Relaxed structures: CaZn2PBr3

In CaZn2PBr3, every Br atom was replaced by Cl or I. Each began in the structure of CaZn2PBr3, and the atoms and the lattice relaxed within its symmetry.

CaZn2PBr3 (Pm), relaxed in optB86b-vdW (VASP):
{"group": "Pm", "cell": {"a": 6.217, "b": 4.182, "c": 7.299, "beta": 90.51}, "sites": [["Br", "1a", 0.143, 0, 0.6405], ["Br", "1b", 0.1372, 0.5, 0.2519], ["Br", "1b", 0.6474, 0.5, 0.5241], ["Ca", "1a", 0.0947, 0, 0.0103], ["P", "1a", 0.6255, 0, 0.0214], ["Zn", "1a", 0.5322, 0, 0.7135], ["Zn", "1b", 0.5512, 0.5, 0.1455]]}

CaZn2PBr3 (Pm), relaxed in LDA (CP2K):
{"group": "Pm", "cell": {"a": 6.064, "b": 4.11, "c": 7.142, "beta": 90.55}, "sites": [["Br", "1a", 0.1421, 0, 0.6351], ["Br", "1b", 0.1365, 0.5, 0.2555], ["Br", "1b", 0.6498, 0.5, 0.5226], ["Ca", "1a", 0.0976, 0, 0.0089], ["P", "1a", 0.6223, 0, 0.0221], ["Zn", "1a", 0.533, 0, 0.7104], ["Zn", "1b", 0.5501, 0.5, 0.1526]]}

CaZn2PCl3 (Pm), unstable to distortion according to a learned potential, relaxed in PBEsol (our DFT code):
{"group": "Pm", "cell": {"a": 6.035, "b": 4.117, "c": 6.79, "beta": 90.31}, "sites": [["Ca", "1a", 0.1017, 0, 0.9856], ["Cl", "1a", 0.1569, 0, 0.3643], ["Cl", "1b", 0.1386, 0.5, 0.7559], ["Cl", "1b", 0.6335, 0.5, 0.4779], ["P", "1a", 0.6233, 0, 0.974], ["Zn", "1a", 0.5288, 0, 0.2986], ["Zn", "1b", 0.5485, 0.5, 0.8364]]}

CaZn2PI3 (Pm), relaxed in PBEsol (our DFT code):
{"group": "Pm", "cell": {"a": 7.399, "b": 4.132, "c": 7.405, "beta": 94.2}, "sites": [["Ca", "1a", 0.1016, 0, 0.9557], ["I", "1a", 0.4003, 0, 0.2752], ["I", "1b", 0.3665, 0.5, 0.7726], ["I", "1b", 0.8472, 0.5, 0.1065], ["P", "1a", 0.9055, 0, 0.6096], ["Zn", "1a", 0.1972, 0, 0.535], ["Zn", "1b", 0.8746, 0.5, 0.4768]]}

CaZn2PI3 (Pm), relaxed in optB86b-vdW (VASP):
{"group": "Pm", "cell": {"a": 7.173, "b": 4.175, "c": 7.513, "beta": 93.49}, "sites": [["Ca", "1a", 0.111, 0, 0.9511], ["I", "1a", 0.4093, 0, 0.2728], ["I", "1b", 0.3792, 0.5, 0.7674], ["I", "1b", 0.8557, 0.5, 0.1115], ["P", "1a", 0.8919, 0, 0.617], ["Zn", "1a", 0.1897, 0, 0.5262], ["Zn", "1b", 0.8558, 0.5, 0.4853]]}

CaZn2PI3 (Pm), relaxed in LDA (CP2K):
{"group": "Pm", "cell": {"a": 7.107, "b": 4.092, "c": 7.344, "beta": 93.88}, "sites": [["Ca", "1a", 0.1064, 0, 0.9553], ["I", "1a", 0.4085, 0, 0.2741], ["I", "1b", 0.3783, 0.5, 0.7683], ["I", "1b", 0.8452, 0.5, 0.1065], ["P", "1a", 0.8944, 0, 0.6136], ["Zn", "1a", 0.1957, 0, 0.5355], ["Zn", "1b", 0.8641, 0.5, 0.478]]}

CaZn2PCl3 (Pm), held on the lattice of CaZn2PBr3, relaxed in r2SCAN (our DFT code):
{"group": "Pm", "cell": {"a": 6.389, "b": 4.173, "c": 7.306, "beta": 90.07}, "sites": [["Ca", "1a", 0.0836, 0, 0.9874], ["Cl", "1a", 0.1693, 0, 0.3371], ["Cl", "1b", 0.1608, 0.5, 0.7744], ["Cl", "1b", 0.6179, 0.5, 0.4529], ["P", "1a", 0.6278, 0, 0.9814], ["Zn", "1a", 0.5295, 0, 0.2879], ["Zn", "1b", 0.5425, 0.5, 0.8715]]}

CaZn2PCl3 (Pm), held on the lattice of CaZn2PBr3, relaxed in PBEsol (our DFT code):
{"group": "Pm", "cell": {"a": 6.168, "b": 4.152, "c": 7.238, "beta": 90.31}, "sites": [["Ca", "1a", 0.0997, 0, 0.0125], ["Cl", "1a", 0.1595, 0, 0.6574], ["Cl", "1b", 0.1527, 0.5, 0.231], ["Cl", "1b", 0.6182, 0.5, 0.5377], ["P", "1a", 0.6265, 0, 0.0194], ["Zn", "1a", 0.5292, 0, 0.7088], ["Zn", "1b", 0.5455, 0.5, 0.1405]]}
